Relaxed surfaces of Mn2GaCr3S8 (R-3m)

Miller indices refer to the conventional cell with roughly a = 7.2 Å, c = 17.6 Å. A slab's termination, or an adsorbate's site, needn't be the most stable one. Unless it was free, the lattice is the bulk crystal's, which may come from another functional.

A (0001) slab with H added as an adsorbate (12 Cr, 4 Ga, 1 H, 8 Mn and 32 S atoms, net moment 1.1 μB), relaxed in r2SCAN with the first 29 atoms held:
57
Lattice="7.1663 0 0 0 12.4124 0 0 0 25.9984" pbc="T T F"
Ga 0 0.111 6.066
S 3.583 4.533 7.301
S 0 10.5 7.349
S 1.73 1.011 7.449
S 5.436 1.011 7.449
S 1.823 7.21 7.428
S 5.343 7.21 7.428
S 0 4.16 7.541
S 3.583 10.354 7.506
Mn 3.583 2.401 8.065
Mn 0 8.306 8.323
Cr 1.779 5.23 8.744
Cr 5.387 5.23 8.744
Cr 3.583 8.263 8.691
Cr 1.807 11.368 8.737
Cr 5.36 11.368 8.737
Cr 0 2.116 8.766
S 3.583 6.24 10.032
S 0 12.407 9.985
S 1.859 9.351 10.13
S 5.307 9.351 10.13
S 1.712 3.17 10.152
S 5.455 3.17 10.152
S 0 6.065 10.243
S 3.583 12.204 10.212
Mn 3.583 2.02 11.146
Mn 0 8.254 11.222
Ga 0 4.136 11.751
Ga 3.583 10.342 11.75
Mn 7.138 12.41 12.271
Mn 3.581 6.203 12.398
S 0.002 2.167 13.268
S 5.487 5.05 13.305
S 1.675 5.055 13.307
S 3.56 8.471 13.273
S 1.828 11.348 13.394
S 5.275 11.325 13.353
S 3.585 2.027 13.473
S 7.153 8.261 13.51
Cr 1.78 3.045 14.747
Cr 5.395 3.036 14.749
Cr 7.159 6.103 14.682
Cr 1.803 9.325 14.729
Cr 5.327 9.322 14.719
Cr 3.588 0.013 14.815
Mn 0.045 12.403 15.163
S 0.002 4.105 15.954
S 3.571 10.324 15.98
S 5.371 1.046 16.068
S 1.844 1.073 16.091
S 1.653 7.288 16.094
S 5.485 7.282 16.082
S 7.144 10.171 16.143
S 3.59 3.722 16.198
Mn 3.567 5.954 16.298
Ga 7.144 8.227 17.391
H 7.141 8.196 18.918

A (0001) slab with H added as an adsorbate (12 Cr, 4 Ga, 1 H, 8 Mn and 32 S atoms, net moment 0.7 μB), relaxed in r2SCAN with the first 29 atoms held:
57
Lattice="7.1663 0 0 0 12.4124 0 0 0 25.9984" pbc="T T F"
Ga 0 0.111 6.066
S 3.583 4.533 7.301
S 0 10.5 7.349
S 1.73 1.011 7.449
S 5.436 1.011 7.449
S 1.823 7.21 7.428
S 5.343 7.21 7.428
S 0 4.16 7.541
S 3.583 10.354 7.506
Mn 3.583 2.401 8.065
Mn 0 8.306 8.323
Cr 1.779 5.23 8.744
Cr 5.387 5.23 8.744
Cr 3.583 8.263 8.691
Cr 1.807 11.368 8.737
Cr 5.36 11.368 8.737
Cr 0 2.116 8.766
S 3.583 6.24 10.032
S 0 12.407 9.985
S 1.859 9.351 10.13
S 5.307 9.351 10.13
S 1.712 3.17 10.152
S 5.455 3.17 10.152
S 0 6.065 10.243
S 3.583 12.204 10.212
Mn 3.583 2.02 11.146
Mn 0 8.254 11.222
Ga 0 4.136 11.751
Ga 3.583 10.342 11.75
Mn 3.581 6.217 12.336
Mn 0.002 12.396 12.31
S 7.163 2.194 13.313
S 3.585 8.415 13.315
S 1.899 11.283 13.302
S 5.271 11.285 13.305
S 1.687 5.109 13.375
S 5.475 5.111 13.38
S 3.582 2.031 13.481
S 0.001 8.274 13.525
Cr 1.863 3.01 14.774
Cr 5.296 3.01 14.777
Cr 0.001 6.267 14.757
Cr 1.815 9.327 14.753
Cr 5.356 9.328 14.755
Cr 3.582 12.372 14.766
Mn 3.589 6.01 15.319
Mn 7.158 0.131 15.374
S 7.165 4.102 15.927
S 3.584 10.32 15.989
S 1.945 1.072 16.115
S 5.211 1.076 16.122
S 1.711 7.301 16.099
S 5.462 7.303 16.104
S 0.003 10.255 16.083
S 3.579 3.882 16.17
H 0.004 4.076 17.273
Ga 0.006 8.322 17.458

A (0001) slab with H added as an adsorbate (12 Cr, 4 Ga, 1 H, 8 Mn and 32 S atoms, net moment 1 μB), relaxed in r2SCAN with the first 29 atoms held:
57
Lattice="7.1663 0 0 0 12.4124 0 0 0 25.9984" pbc="T T F"
Ga 0 0.111 6.066
S 3.583 4.533 7.301
S 0 10.5 7.349
S 1.73 1.011 7.449
S 5.436 1.011 7.449
S 1.823 7.21 7.428
S 5.343 7.21 7.428
S 0 4.16 7.541
S 3.583 10.354 7.506
Mn 3.583 2.401 8.065
Mn 0 8.306 8.323
Cr 1.779 5.23 8.744
Cr 5.387 5.23 8.744
Cr 3.583 8.263 8.691
Cr 1.807 11.368 8.737
Cr 5.36 11.368 8.737
Cr 0 2.116 8.766
S 3.583 6.24 10.032
S 0 12.407 9.985
S 1.859 9.351 10.13
S 5.307 9.351 10.13
S 1.712 3.17 10.152
S 5.455 3.17 10.152
S 0 6.065 10.243
S 3.583 12.204 10.212
Mn 3.583 2.02 11.146
Mn 0 8.254 11.222
Ga 0 4.136 11.751
Ga 3.583 10.342 11.75
Mn 7.08 0.034 12.307
Mn 3.58 6.24 12.342
S 0.025 2.22 13.293
S 5.488 5.124 13.32
S 3.524 8.451 13.297
S 5.209 11.285 13.291
S 1.717 5.124 13.367
S 1.798 11.338 13.372
S 3.601 2.062 13.467
S 7.129 8.28 13.516
Cr 5.404 3.146 14.723
Cr 7.16 6.182 14.749
Cr 5.307 9.311 14.743
Cr 3.539 12.391 14.734
Cr 1.841 3.084 14.801
Cr 1.752 9.314 14.771
Mn 0.332 12.368 15.349
Mn 3.511 5.987 15.393
S 5.396 1.015 15.888
S 0.014 4.14 15.976
S 3.542 10.339 15.979
S 1.674 7.303 16.103
S 5.409 7.277 16.05
S 7.093 10.181 16.138
S 2.065 1.137 16.199
S 3.653 3.867 16.173
H 5.158 1.169 17.202
Ga 7.097 8.192 17.459

A (0001) slab (12 Cr, 4 Ga, 8 Mn and 32 S atoms), relaxed in r2SCAN with the first 29 atoms held:
56
Lattice="7.1663 0 0 0 12.4124 0 0 0 25.9984" pbc="T T F"
Ga 0 0.111 6.066
S 3.583 4.533 7.301
S 0 10.5 7.349
S 1.73 1.011 7.449
S 5.436 1.011 7.449
S 1.823 7.21 7.428
S 5.343 7.21 7.428
S 0 4.16 7.541
S 3.583 10.354 7.506
Mn 3.583 2.401 8.065
Mn 0 8.306 8.323
Cr 1.779 5.23 8.744
Cr 5.387 5.23 8.744
Cr 3.583 8.263 8.691
Cr 1.807 11.368 8.737
Cr 5.36 11.368 8.737
Cr 0 2.116 8.766
S 3.583 6.24 10.032
S 0 12.407 9.985
S 1.859 9.351 10.13
S 5.307 9.351 10.13
S 1.712 3.17 10.152
S 5.455 3.17 10.152
S 0 6.065 10.243
S 3.583 12.204 10.212
Mn 3.583 2.02 11.146
Mn 0 8.254 11.222
Ga 0 4.136 11.751
Ga 3.583 10.342 11.75
Mn 7.159 0.014 12.277
Mn 3.584 6.247 12.355
S 0.001 2.203 13.255
S 1.711 5.098 13.346
S 5.457 5.095 13.343
S 3.577 8.478 13.286
S 1.849 11.333 13.375
S 5.3 11.326 13.364
S 3.584 2.027 13.467
S 7.162 8.273 13.515
Cr 7.164 6.15 14.731
Cr 3.584 0.003 14.808
Cr 1.781 3.038 14.756
Cr 5.388 3.036 14.755
Cr 1.8 9.314 14.764
Cr 5.355 9.312 14.761
Mn 0.012 12.374 15.177
Mn 3.576 5.877 15.461
S 0.001 4.108 15.958
S 5.436 7.258 16.05
S 3.58 10.325 15.993
S 1.829 1.058 16.073
S 5.35 1.05 16.066
S 1.721 7.261 16.054
S 3.586 3.736 16.197
S 7.16 10.181 16.152
Ga 7.159 8.159 17.44

A (0001) slab (12 Cr, 4 Ga, 8 Mn and 32 S atoms), relaxed in HSE06+D4 with the first 29 atoms held:
56
Lattice="7.1663 0 0 0 12.4124 0 0 0 25.9984" pbc="T T F"
Ga 0 0.111 6.066
S 3.583 4.533 7.301
S 0 10.5 7.349
S 1.73 1.011 7.449
S 5.436 1.011 7.449
S 1.823 7.21 7.428
S 5.343 7.21 7.428
S 0 4.16 7.541
S 3.583 10.354 7.506
Mn 3.583 2.401 8.065
Mn 0 8.306 8.323
Cr 1.779 5.23 8.744
Cr 5.387 5.23 8.744
Cr 3.583 8.263 8.691
Cr 1.807 11.368 8.737
Cr 5.36 11.368 8.737
Cr 0 2.116 8.766
S 3.583 6.24 10.032
S 0 12.407 9.985
S 1.859 9.351 10.13
S 5.307 9.351 10.13
S 1.712 3.17 10.152
S 5.455 3.17 10.152
S 0 6.065 10.243
S 3.583 12.204 10.212
Mn 3.583 2.02 11.146
Mn 0 8.254 11.222
Ga 0 4.136 11.751
Ga 3.583 10.342 11.75
Mn 0 0.015 12.265
Mn 3.583 6.234 12.354
S 0 2.216 13.232
S 1.694 5.072 13.314
S 5.472 5.072 13.314
S 3.583 8.495 13.253
S 1.87 11.323 13.353
S 5.296 11.323 13.353
S 3.583 2.016 13.47
S 0 8.27 13.51
Cr 1.776 3.031 14.715
Cr 5.39 3.031 14.715
Cr 0 6.133 14.672
Cr 1.812 9.31 14.714
Cr 5.354 9.31 14.714
Cr 3.583 12.404 14.77
Mn 0 12.351 15.163
Mn 3.583 5.842 15.563
S 0 4.112 15.914
S 3.583 10.313 15.948
S 1.83 1.062 16.036
S 5.337 1.062 16.036
S 1.714 7.258 15.986
S 5.453 7.258 15.986
S 0 10.144 16.109
S 3.583 3.662 16.173
Ga 0 8.134 17.358

A (0001) slab with H added as an adsorbate (12 Cr, 4 Ga, 1 H, 8 Mn and 32 S atoms, net moment 1 μB), relaxed in HSE06+D4 with the first 29 atoms held:
57
Lattice="7.1663 0 0 0 12.4124 0 0 0 25.9984" pbc="T T F"
Ga 0 0.111 6.066
S 3.583 4.533 7.301
S 0 10.5 7.349
S 1.73 1.011 7.449
S 5.436 1.011 7.449
S 1.823 7.21 7.428
S 5.343 7.21 7.428
S 0 4.16 7.541
S 3.583 10.354 7.506
Mn 3.583 2.401 8.065
Mn 0 8.306 8.323
Cr 1.779 5.23 8.744
Cr 5.387 5.23 8.744
Cr 3.583 8.263 8.691
Cr 1.807 11.368 8.737
Cr 5.36 11.368 8.737
Cr 0 2.116 8.766
S 3.583 6.24 10.032
S 0 12.407 9.985
S 1.859 9.351 10.13
S 5.307 9.351 10.13
S 1.712 3.17 10.152
S 5.455 3.17 10.152
S 0 6.065 10.243
S 3.583 12.204 10.212
Mn 3.583 2.02 11.146
Mn 0 8.254 11.222
Ga 0 4.136 11.751
Ga 3.583 10.342 11.75
Mn 7.077 0.04 12.297
Mn 3.579 6.228 12.34
S 0.027 2.238 13.27
S 1.701 5.107 13.345
S 5.504 5.104 13.29
S 3.511 8.469 13.262
S 1.81 11.329 13.336
S 5.195 11.28 13.269
S 3.601 2.058 13.468
S 7.116 8.279 13.509
Cr 5.406 3.14 14.69
Cr 7.154 6.169 14.693
Cr 1.743 9.322 14.715
Cr 5.286 9.315 14.687
Cr 3.535 12.387 14.695
Cr 1.842 3.078 14.771
Mn 0.326 12.372 15.358
Mn 3.48 5.965 15.461
S 5.379 1.013 15.844
S 0.012 4.143 15.935
S 3.528 10.334 15.927
S 1.64 7.323 16.047
S 5.402 7.279 15.971
S 3.657 3.822 16.144
S 7.07 10.162 16.079
S 2.082 1.139 16.159
H 5.127 1.16 17.153
Ga 7.059 8.184 17.366

A (0001) slab with H added as an adsorbate (12 Cr, 4 Ga, 1 H, 8 Mn and 32 S atoms, net moment 1 μB), relaxed in HSE06+D4 with the first 29 atoms held:
57
Lattice="7.1663 0 0 0 12.4124 0 0 0 25.9984" pbc="T T F"
Ga 0 0.111 6.066
S 3.583 4.533 7.301
S 0 10.5 7.349
S 1.73 1.011 7.449
S 5.436 1.011 7.449
S 1.823 7.21 7.428
S 5.343 7.21 7.428
S 0 4.16 7.541
S 3.583 10.354 7.506
Mn 3.583 2.401 8.065
Mn 0 8.306 8.323
Cr 1.779 5.23 8.744
Cr 5.387 5.23 8.744
Cr 3.583 8.263 8.691
Cr 1.807 11.368 8.737
Cr 5.36 11.368 8.737
Cr 0 2.116 8.766
S 3.583 6.24 10.032
S 0 12.407 9.985
S 1.859 9.351 10.13
S 5.307 9.351 10.13
S 1.712 3.17 10.152
S 5.455 3.17 10.152
S 0 6.065 10.243
S 3.583 12.204 10.212
Mn 3.583 2.02 11.146
Mn 0 8.254 11.222
Ga 0 4.136 11.751
Ga 3.583 10.342 11.75
Mn 7.123 0.003 12.261
Mn 3.58 6.199 12.386
S 7.165 2.19 13.238
S 3.547 8.491 13.241
S 1.664 5.04 13.285
S 5.492 5.03 13.28
S 5.251 11.311 13.338
S 1.821 11.345 13.396
S 3.583 2.01 13.474
S 7.143 8.256 13.508
Cr 7.153 6.089 14.639
Cr 1.775 3.039 14.704
Cr 5.396 3.027 14.707
Cr 1.792 9.315 14.699
Cr 5.313 9.309 14.685
Cr 3.586 -0.001 14.783
Mn 0.059 12.366 15.154
S 7.165 4.102 15.911
S 3.562 10.307 15.944
S 5.373 1.041 16.029
S 1.645 7.271 16.023
S 5.467 7.259 16.005
S 1.855 1.083 16.061
S 7.128 10.13 16.105
S 3.586 3.665 16.154
Mn 3.551 5.91 16.268
Ga 7.128 8.174 17.326
H 7.123 8.125 18.858

A (01-12) slab (18 Cr, 6 Ga, 12 Mn and 48 S atoms), relaxed in r2SCAN with the first 30 atoms held:
84
Lattice="7.1663 0 0 0 14.3456 0 0 0 29.4889" pbc="T T F"
Mn 3.583 1.795 12.21
Mn 3.583 8.968 12.21
S 1.647 5.36 13.359
S 5.519 5.36 13.359
S 1.647 12.533 13.359
S 5.519 12.533 13.359
Ga 0 0 13.475
Cr 0 3.586 13.475
Ga 0 7.173 13.475
Cr 0 10.759 13.475
S 1.647 1.812 13.59
S 5.519 1.812 13.59
S 1.647 8.985 13.59
S 5.519 8.985 13.59
Mn 3.583 5.378 14.74
Mn 3.583 12.551 14.74
S 0 0.167 15.921
S 0 3.423 15.892
S 0 7.339 15.921
S 0 10.596 15.892
Cr 1.792 1.796 16.01
Cr 5.375 1.796 16.01
Cr 1.792 8.969 16.01
Cr 5.375 8.969 16.01
S 3.583 0.17 16.127
S 3.583 3.426 16.098
S 3.583 7.343 16.127
S 3.583 10.599 16.098
Mn 0 5.388 17.279
Mn 0 12.561 17.279
S 1.964 1.665 8.156
S 5.203 1.665 8.156
S 1.951 8.848 8.243
S 5.215 8.848 8.243
Mn 0 6.679 8.295
S 1.982 5.374 8.479
S 5.185 5.374 8.479
S 1.935 12.522 8.504
S 5.232 12.522 8.504
Cr 3.583 7.167 8.615
Cr 3.583 14.244 8.563
Ga 3.583 3.174 8.675
Ga 3.583 10.809 8.655
Mn 0 1.769 9.512
Mn 0 9.191 9.58
S 3.583 3.756 10.915
Cr 1.778 5.361 10.918
Cr 5.388 5.361 10.918
S 0 7.031 10.897
S 3.583 6.958 10.903
Cr 1.781 12.566 10.916
Cr 5.386 12.566 10.916
S 3.583 14.163 10.867
S 0 3.727 11.039
S 3.583 10.941 10.976
S 0 14.209 11.009
S 0 10.969 11.085
Ga 3.583 3.827 18.383
S 1.898 8.949 18.428
S 5.268 8.949 18.428
S 1.895 1.767 18.5
S 5.271 1.767 18.5
Cr 3.583 14.29 18.511
S 1.935 5.459 18.639
S 5.231 5.459 18.639
Cr 3.583 7.235 18.575
S 1.968 12.563 18.554
S 5.198 12.563 18.554
Ga 3.583 10.645 18.701
Mn 0 1.829 20.041
Mn 0 8.979 19.963
Mn 3.583 1.983 20.283
S 3.583 7.067 20.943
Cr 1.745 12.56 20.857
Cr 5.422 12.56 20.857
Cr 1.762 5.485 20.957
Cr 5.404 5.485 20.957
S 3.583 10.997 21.017
S 3.583 14.138 20.982
S 0 11.035 21.133
S 0 3.878 21.184
S 0 14.143 21.227
S 0 7.014 21.26
S 3.583 3.968 21.373

A (21-31) slab (30 Cr, 10 Ga, 20 Mn and 80 S atoms), relaxed in r2SCAN:
140
Lattice="14.3456 0 0 3.6059 15.6253 0 0 0 26.7341" pbc="T T F"
S 16.248 15.036 7.26
S 16.375 10.56 7.797
S 12.455 10.118 7.951
Cr 16.328 12.752 7.997
S 7.477 2.054 8.112
S 14.642 2.311 8.07
S 10.742 2.227 8.237
S 3.563 2.305 8.218
S 6.756 9.997 8.408
Mn 12.689 3.432 8.602
Ga 14.182 0.177 8.843
Mn 5.598 3.285 8.79
Cr 11.046 0.021 8.916
Cr 12.527 8.164 8.915
Cr 3.625 0.172 9.092
Cr 5.767 8.037 9.112
S 10.666 13.48 9.075
S 12.583 5.685 9.249
S 7.341 13.517 9.193
Ga 7.328 0.089 9.252
S 1.791 5.328 9.335
S 5.49 5.615 9.305
S 8.95 5.213 9.407
Mn 12.505 11.935 9.422
S 3.691 13.316 9.425
S 14.59 13.282 9.415
Mn 5.689 11.847 9.576
Cr 9.098 2.843 9.839
Cr 1.844 2.961 9.803
Mn 8.718 9.636 9.873
Mn 16.234 9.635 9.904
S 1.802 0.602 10.36
S 3.864 8.254 10.439
S 10.765 8.258 10.403
S 9.228 0.488 10.458
S 14.25 8.233 10.458
S 5.385 0.336 10.56
S 12.633 0.259 10.6
Ga 3.534 5.797 10.848
Ga 10.71 5.786 10.866
Cr 14.384 5.841 10.91
S 7.2 8.017 10.854
Cr 9.004 13.589 10.922
Cr 7.246 5.672 11.05
Cr 16.286 13.532 11.167
S 14.503 3.479 11.514
S 7.386 3.329 11.561
S 3.434 3.448 11.589
S 10.667 3.391 11.628
S 9 11.282 11.593
S 12.547 11.106 11.718
S 16.245 11.213 11.768
S 5.399 11.01 11.85
Mn 12.605 2.133 12.125
Mn 5.367 2.201 12.075
Cr 12.504 8.718 12.111
Cr 5.399 8.621 12.317
S 12.532 6.315 12.467
Mn 5.44 15.247 12.539
S 1.77 6.085 12.582
S 5.357 6.204 12.55
Mn 12.646 15.154 12.633
S 8.983 5.949 12.699
S 7.374 13.889 12.713
S 10.622 13.886 12.742
S 3.525 13.835 12.928
S 14.623 13.868 12.875
Cr 1.767 3.772 13.329
Cr 10.758 11.551 13.269
Cr 9.011 3.638 13.393
Ga 7.192 11.518 13.361
Ga 14.365 11.518 13.361
Cr 3.626 11.485 13.453
S 10.858 9.201 13.795
S 14.107 9.167 13.847
S 1.795 1.462 14.023
S 3.761 9.149 13.981
S 7.01 9.146 14.009
S 9.008 1.325 14.14
Mn 16.084 7.882 14.089
S 5.421 1.206 14.172
Mn 8.944 7.788 14.183
S 12.592 1.095 14.255
Cr 8.985 14.415 14.406
Mn 5.411 5.21 14.647
Mn 12.519 5.277 14.597
Cr 16.226 14.318 14.611
S 8.985 12.026 14.872
S 12.484 11.823 14.954
S 16.182 11.93 15.004
S 7.344 3.963 15.133
S 14.457 4.02 15.094
S 5.384 11.753 15.129
S 10.62 3.931 15.208
S 3.392 4.081 15.161
Cr 12.443 9.504 15.556
Cr 3.532 1.738 15.672
Cr 10.739 1.57 15.812
Cr 5.38 9.447 15.8
Ga 7.244 1.614 15.874
Ga 14.413 1.625 15.856
S 7.183 15.019 15.868
S 12.49 7.151 16.122
S 5.393 7.075 16.162
S 15.896 6.923 16.264
S 3.619 14.778 16.319
S 10.519 14.782 16.283
S 14.479 14.803 16.264
S 8.976 6.808 16.362
Mn 5.666 13.4 16.849
Mn 12.496 13.401 16.818
Cr 8.934 4.45 16.919
Cr 1.68 4.567 16.883
Mn 8.694 11.189 17.146
S 1.828 2.197 17.315
S 10.693 9.72 17.297
S 14.14 9.754 17.307
Mn 16.224 11.101 17.3
S 5.288 1.796 17.417
S 8.987 2.083 17.387
S 12.541 1.726 17.474
Ga 3.45 7.322 17.47
S 7.042 9.518 17.53
Cr 7.152 7.239 17.63
S 3.718 9.556 17.648
Cr 8.617 14.998 17.61
Cr 14.077 7.39 17.806
Cr 16.202 14.872 17.807
Mn 5.18 4.126 17.932
Ga 10.942 7.233 17.879
Mn 12.435 3.979 18.12
S 7.628 13.039 18.314
S 7.214 5.105 18.505
S 14.382 5.184 18.485
S 3.301 5.356 18.61
S 10.481 5.099 18.653
Cr 12.402 10.284 18.725
S 16.274 12.918 18.771
S 12.354 12.476 18.925
S 12.481 8 19.462

A (11-23) slab (24 Cr, 8 Ga, 16 Mn and 64 S atoms), relaxed in r2SCAN with the first 44 atoms held:
112
Lattice="12.4124 0 0 -4.1375 13.736 0 0 0 26.5074" pbc="T T F"
Ga 6.206 1.869 11.067
Cr -1.034 5.303 11.067
Cr 5.172 5.303 11.067
Ga 4.137 8.737 11.067
Cr -3.103 12.171 11.067
Cr 3.103 12.171 11.067
Mn 2.069 2.498 11.452
Mn 0 9.366 11.452
S 3.186 6.558 11.666
S 1.118 13.426 11.666
S 4.304 3.189 11.875
S 10.344 3.293 11.938
S 9.393 6.407 11.912
S 2.235 10.057 11.875
S 8.275 10.161 11.938
S 7.324 13.275 11.912
Cr 8.275 4.369 12.596
Cr 6.206 11.237 12.596
S 7.157 2.33 13.28
S 6.206 5.444 13.254
S -0.167 5.548 13.317
S 5.088 9.198 13.28
S 4.137 12.312 13.254
S -2.235 12.416 13.317
S 0.951 2.179 13.526
S -1.118 9.047 13.526
Mn 2.069 6.24 13.74
Mn 0 13.108 13.74
Ga 0 0 14.124
Cr -1.034 3.434 14.124
Cr 5.172 3.434 14.124
Ga -2.069 6.868 14.124
Cr -3.103 10.302 14.124
Cr 3.103 10.302 14.124
Mn 8.275 0.628 14.509
Mn 6.206 7.496 14.509
S 9.393 4.689 14.722
S 7.324 11.557 14.722
S 10.51 1.32 14.931
S 8.442 8.188 14.931
S 4.137 1.424 14.995
S 3.186 4.538 14.969
S 2.069 8.292 14.995
S 1.118 11.406 14.969
S 4.628 12.689 7.042
S 1.805 2.328 7.068
S 6.979 6.058 7.092
S -0.106 9.163 7.057
S 7.951 2.321 7.206
S 0.914 5.842 7.403
S -1.199 12.669 7.413
Mn 3.859 2.924 7.896
Mn 1.875 9.884 7.984
Cr 7.43 0.409 8.058
Cr -0.942 7.166 8.125
Ga -1.703 10.485 8.137
Cr 1.095 0.303 8.16
Ga 0.167 3.7 8.173
Cr 5.321 6.881 8.206
Mn 8.165 4.407 8.274
S 9.49 8.514 8.418
S 11.507 1.572 8.489
Mn 6.057 12.242 8.723
S 5.278 1.327 8.835
S 10.481 5.053 8.785
S 3.31 8.216 8.789
S 8.37 11.981 8.839
S 4.086 5.062 8.913
S 2.051 12.056 8.888
Cr 2.061 6.221 9.499
Cr -0.009 13.08 9.515
S 2.099 0.438 10.235
S 0.033 7.308 10.217
S 8.211 0.515 10.252
S 0.979 4.224 10.309
S 6.108 7.43 10.32
S -1.09 11.077 10.312
S 7.152 4.043 10.465
Mn 8.434 8.159 10.522
S 5.094 10.936 10.474
Mn 10.489 1.318 10.591
Cr 2.109 2.49 15.709
Cr 0.026 9.369 15.69
S 0.044 3.596 16.299
S -2.002 10.485 16.278
S 0.915 0.487 16.39
S 6.064 3.72 16.397
S -1.124 7.353 16.39
S 7.13 0.204 16.541
S 4.985 7.078 16.549
S 4.025 10.537 16.479
Mn 8.313 4.528 16.935
Mn 6.297 11.449 16.961
Cr 11.277 1.623 17.105
Ga 3.962 4.863 17.117
Cr 3.029 8.403 17.081
Cr 9.278 8.529 17.093
Ga 1.89 11.796 17.114
Mn 0.374 5.743 17.233
Mn -1.66 12.658 17.166
Cr 5.221 1.571 17.267
S 1.157 9.649 17.83
S 3.208 2.787 17.862
Cr 6.479 8.077 18.001
S 8.279 6.669 18.098
S 9.752 3.035 18.197
S 2.4 6.361 18.169
S 7.731 9.967 18.242
S 0.324 13.161 18.192
S 6.17 13.526 18.156
Cr 8.373 1.201 18.264
S 6.505 1.786 19.205

A (0001) slab (6 Cr, 2 Ga, 4 Mn and 16 S atoms, net moment 0.7 μB), relaxed in r2SCAN with the first 11 atoms held:
28
Lattice="7.1663 0 0 -3.5831 6.2062 0 0 0 25.262" pbc="T T F"
S 0 0 11.33
S -1.647 3.186 11.452
S 1.647 3.186 11.452
S 0 6.04 11.452
Mn 3.583 2.069 12.263
Ga 0 4.137 12.999
Mn 0 0 13.736
S 0 2.235 14.546
S -1.647 5.088 14.546
S 1.647 5.088 14.546
S 3.583 2.069 14.668
Ga 0 0 7.126
S 1.654 0.955 8.678
S 5.513 0.955 8.678
S 3.583 4.297 8.678
S 0 4.137 8.794
Mn 3.583 2.069 9.26
Cr 0 2.078 10.036
Cr -1.784 5.167 10.036
Cr 1.784 5.167 10.036
Cr -1.789 3.105 15.98
Cr 1.789 3.105 15.98
Cr 0 6.203 15.98
Mn 0 0 16.856
S 0 4.137 17.193
S 1.93 1.115 17.338
S 5.236 1.115 17.338
S 3.583 3.977 17.338

A (01-12) slab (18 Cr, 6 Ga, 12 Mn and 48 S atoms), relaxed in r2SCAN with the first 28 atoms held:
84
Lattice="7.1663 0 0 0 14.3456 0 0 0 28.3368" pbc="T T F"
Mn 3.583 1.795 12.21
Mn 3.583 8.968 12.21
S 1.647 5.36 13.359
S 5.519 5.36 13.359
S 1.647 12.533 13.359
S 5.519 12.533 13.359
Ga 0 0 13.475
Cr 0 3.586 13.475
Ga 0 7.173 13.475
Cr 0 10.759 13.475
S 1.647 1.812 13.59
S 5.519 1.812 13.59
S 1.647 8.985 13.59
S 5.519 8.985 13.59
Mn 3.583 5.378 14.74
Mn 3.583 12.551 14.74
S 0 0.167 15.921
S 0 3.423 15.892
S 0 7.339 15.921
S 0 10.596 15.892
Cr 1.792 1.796 16.01
Cr 5.375 1.796 16.01
Cr 1.792 8.969 16.01
Cr 5.375 8.969 16.01
S 3.583 0.17 16.127
S 3.583 3.426 16.098
S 3.583 7.343 16.127
S 3.583 10.599 16.098
S 1.913 1.663 8.108
S 5.254 1.663 8.108
S 1.913 8.836 8.108
S 5.254 8.836 8.108
Mn 0 6.554 8.349
Mn 0 13.727 8.349
S 1.992 5.319 8.435
S 5.174 5.319 8.435
S 1.992 12.492 8.435
S 5.174 12.492 8.435
Cr 3.583 7.112 8.516
Cr 3.583 14.285 8.516
Ga 3.583 3.253 8.633
Ga 3.583 10.426 8.633
Mn 0 2.001 9.54
Mn 0 9.174 9.54
S 0 7.047 10.843
S 0 14.22 10.843
S 3.583 3.746 10.901
Cr 1.805 5.382 10.919
Cr 5.361 5.382 10.919
S 3.583 6.987 10.908
S 3.583 10.919 10.901
Cr 1.805 12.555 10.919
Cr 5.361 12.555 10.919
S 3.583 14.16 10.908
S 0 3.793 11.049
S 0 10.966 11.049
Mn 0 5.389 17.287
Mn 0 12.562 17.287
S 1.901 1.774 18.43
S 5.266 1.774 18.43
S 1.901 8.947 18.43
S 5.266 8.947 18.43
Cr 3.583 0.025 18.544
S 1.982 5.407 18.538
S 5.185 5.407 18.538
Cr 3.583 7.198 18.544
S 1.982 12.58 18.538
S 5.185 12.58 18.538
Ga 3.583 3.492 18.726
Ga 3.583 10.665 18.726
Mn 0 1.832 19.966
Mn 0 9.005 19.966
Cr 1.794 5.435 20.825
Cr 5.372 5.435 20.825
Cr 1.794 12.608 20.825
Cr 5.372 12.608 20.825
S 3.583 7.025 20.903
S 3.583 14.198 20.903
S 3.583 3.832 21.038
S 3.583 11.005 21.038
S 0 3.878 21.097
S 0 6.972 21.128
S 0 11.05 21.097
S 0 14.145 21.128
